Relaxed crystal structures

SrBiO2Br (Cmcm), relaxed in r2SCAN:
{"group": "Cmcm", "cell": {"a": 5.799, "b": 12.931, "c": 5.674}, "sites": [["Sr", "4c", 0, 0.1029, 0.25], ["Bi", "4c", 0, 0.4217, 0.25], ["O", "8e", 0.268, 0, 0], ["Br", "4c", 0, 0.7554, 0.25]]}

CaBiO2Br (Cmcm), relaxed in r2SCAN:
{"group": "Cmcm", "cell": {"a": 5.649, "b": 12.589, "c": 5.581}, "sites": [["Ca", "4c", 0, 0.0893, 0.25], ["Bi", "4c", 0, 0.4164, 0.25], ["O", "8e", 0.2607, 0, 0], ["Br", "4c", 0, 0.7558, 0.25]]}

KBiOCl2 (Cmcm), relaxed in r2SCAN:
{"group": "Cmcm", "cell": {"a": 8.082, "b": 12.586, "c": 8.123}, "sites": [["K", "4c", 0, 0.381, 0.25], ["Bi", "4c", 0, 0.0331, 0.25], ["Cl", "8e", 0.249, 0, 0], ["O", "4c", 0, 0.1852, 0.25]]}

BiMgO2Cl (Cmcm), relaxed in r2SCAN:
{"group": "Cmcm", "cell": {"a": 5.464, "b": 11.794, "c": 5.41}, "sites": [["Mg", "4c", 0, 0.0478, 0.25], ["Bi", "4c", 0, 0.4012, 0.25], ["O", "8e", 0.2517, 0, 0], ["Cl", "4c", 0, 0.7597, 0.25]]}
